Relaxed surfaces of AlCa4IrSi2 (I4/mcm)

Miller indices refer to the conventional cell with roughly a = 11.2 Å, c = 5.6 Å. A slab's termination, or an adsorbate's site, needn't be the most stable one. Unless it was free, the lattice is the bulk crystal's, which may come from another functional.

A (211) slab (6 Al, 24 Ca, 6 Ir and 12 Si atoms), relaxed in r2SCAN:
48
Lattice="8.4758 0 0 -2.7524 11.2461 0 0 0 25.927" pbc="T T F"
Ca 4.961 3.789 7.558
Ca 0.234 9.513 7.647
Ca 4.882 7.642 7.97
Si 2.769 1.592 8.5
Ca 0.808 4.332 8.471
Ir -0.914 7.087 8.498
Al 5.133 0.753 8.638
Ca 5.587 11.134 8.959
Si 2.856 9.668 9.086
Si 6.76 2.501 9.587
Si 3.56 5.334 9.625
Ca 1.261 7.256 10.247
Ir -1.624 8.817 10.191
Al 4.214 2.817 10.299
Ca 6.482 5.502 10.414
Ca 0.384 10.727 10.883
Ca 4.292 8.09 11.341
Ca 0.994 2.16 11.396
Ca 6.213 0.22 11.71
Al 3.3 4.681 12.105
Ir -2.328 10.419 12.055
Si 0.684 5.14 12.451
Si 3.782 2.154 12.72
Ca -0.843 7.838 12.892
Ca 6.566 3.408 13.035
Si 1.941 9.092 13.207
Si 5.039 6.106 13.476
Al 2.423 6.565 13.822
Ir 8.052 0.827 13.872
Ca -0.49 11.026 14.217
Ca 4.73 9.086 14.531
Ca 1.432 3.156 14.586
Ca 5.34 0.519 15.044
Ca -0.758 5.744 15.513
Al 1.51 8.429 15.628
Ir 7.348 2.429 15.736
Ca 4.462 3.99 15.68
Si 2.163 5.913 16.302
Si -1.037 8.745 16.34
Si 2.868 1.578 16.841
Ca 0.136 0.112 16.968
Al 0.59 10.493 17.289
Ir 6.638 4.159 17.429
Si 2.955 9.654 17.427
Ca 4.916 6.914 17.456
Ca 0.842 3.604 17.957
Ca 5.489 1.733 18.28
Ca 0.762 7.457 18.369

A (100) slab (4 Al, 16 Ca, 4 Ir and 8 Si atoms), relaxed in r2SCAN:
32
Lattice="5.5772 0 0 0 11.3193 0 0 0 25.4843" pbc="T T F"
Ca 0 1.277 7.491
Ca 2.789 10.042 7.491
Si 0 4.238 8.521
Si 2.789 7.081 8.521
Ca 2.789 2.999 8.855
Ca 0 8.32 8.855
Ir 1.394 0 9.598
Ir 4.183 0 9.598
Al 1.394 5.66 10.157
Al 4.183 5.66 10.157
Ca 0 2.421 10.847
Ca 2.789 8.899 10.847
Si 2.789 4.067 11.694
Si 0 7.253 11.694
Ca 2.789 0.955 12.118
Ca 0 10.364 12.118
Ca 0 4.705 13.367
Ca 2.789 6.615 13.367
Si 0 1.593 13.791
Si 2.789 9.726 13.791
Ca 2.789 3.239 14.638
Ca 0 8.08 14.638
Al 1.394 0 15.327
Al 4.183 0 15.327
Ir 1.394 5.66 15.886
Ir 4.183 5.66 15.886
Ca 0 2.661 16.63
Ca 2.789 8.659 16.63
Si 2.789 1.421 16.963
Si 0 9.898 16.963
Ca 2.789 4.383 17.993
Ca 0 6.937 17.993

A (110) slab (4 Al, 16 Ca, 4 Ir and 8 Si atoms), relaxed in r2SCAN with the first 12 atoms held:
32
Lattice="5.5772 0 0 2.7886 8.004 0 0 0 29.3935" pbc="T T F"
Ca 2.789 2.368 12.542
Ca 2.789 5.636 12.542
Si 5.577 4.002 13.255
Ca 5.577 1.03 13.88
Ca 5.577 6.974 13.88
Si 2.789 1.743 15.514
Al 1.394 4.002 15.514
Al 4.183 4.002 15.514
Si 2.789 6.261 15.514
Ca 5.577 1.03 17.148
Ca 5.577 6.974 17.148
Si 5.577 4.002 17.773
Si 5.577 1.937 7.581
Si 5.577 6.067 7.581
Al 4.247 4.002 7.923
Al 6.908 4.002 7.923
Ca 2.789 1.112 8.619
Ca 2.789 6.892 8.619
Si 2.789 4.002 9.994
Ca 5.577 2.337 10.536
Ca 5.577 5.667 10.536
Ir 1.394 0 11.447
Ir 4.183 0 11.447
Ca 2.789 2.35 18.488
Ca 2.789 5.654 18.488
Ir 1.394 0 19.702
Ir 4.183 0 19.702
Ca 5.577 2.442 20.466
Ca 5.577 5.562 20.466
Si 2.789 4.002 21.049
Ca 2.789 1.199 21.969
Ca 2.789 6.805 21.969

A (301) slab (8 Al, 32 Ca, 8 Ir and 16 Si atoms), relaxed in r2SCAN:
64
Lattice="11.3193 0 0 5.6597 10.1004 0 0 0 27.0416" pbc="T T F"
Ca 3.88 1.138 7.336
Ca 6.37 3.999 7.524
Si 6.953 1.126 7.604
Ca 7.727 7.797 7.608
Ca 15.318 9.85 8.158
Ca 12.575 3.831 8.294
Al 11.744 9.006 8.306
Ir 1.645 0.129 8.74
Si 13.113 7.055 8.72
Si 4.108 3.479 9.235
Ca 4.624 6.424 9.316
Ca 8.717 2.813 9.568
Si 9.444 9.395 9.701
Al 5.673 1.298 9.799
Ir 11.341 1.783 9.751
Ca 10.357 6.287 9.804
Si 7.249 5.633 10.502
Ca 6.604 8.737 10.896
Ca 2.497 1.791 11.019
Ir 11.255 3.864 11.206
Al 5.696 3.607 11.252
Ca 13.769 5.24 11.261
Ca 12.561 8.548 11.404
Si 7.208 1.58 11.865
Ca 10.273 0.917 12.206
Si 15.402 7.825 12.26
Ca 8.798 4.148 12.644
Ca 8.878 7.497 12.678
Al 5.623 5.798 12.771
Ir 11.294 5.889 12.774
Ca 4.709 0.589 13.17
Si 4.039 3.732 13.383
Si 1.621 0.026 13.659
Ca 12.27 3.169 13.871
Ir 11.344 7.969 14.267
Al 5.696 8.06 14.27
Ca 13.761 6.361 14.364
Ca 13.841 9.71 14.397
Ca 6.707 2.841 14.835
Si 7.237 6.033 14.782
Si 9.771 2.178 15.176
Ca 10.078 5.31 15.637
Al 11.283 0.151 15.79
Ca 8.87 8.618 15.781
Ir 11.383 9.994 15.835
Ca 3.162 1.967 16.023
Ca 4.715 5.121 16.146
Si 15.39 8.225 16.539
Al 11.306 2.46 17.243
Ca 12.282 7.571 17.237
Ir 5.638 1.975 17.291
Si 13.194 4.463 17.341
Ca 8.262 0.945 17.474
Ca 6.695 7.434 17.726
Si 1.552 0.279 17.807
Ir 4.015 3.629 18.302
Si 9.526 6.803 18.322
Al 10.894 4.852 18.736
Ca 10.063 10.027 18.748
Ca 7.321 4.008 18.884
Si 10.026 2.631 19.438
Ca 3.592 6.061 19.433
Ca 16.269 9.86 19.517
Ca 1.779 2.619 19.706
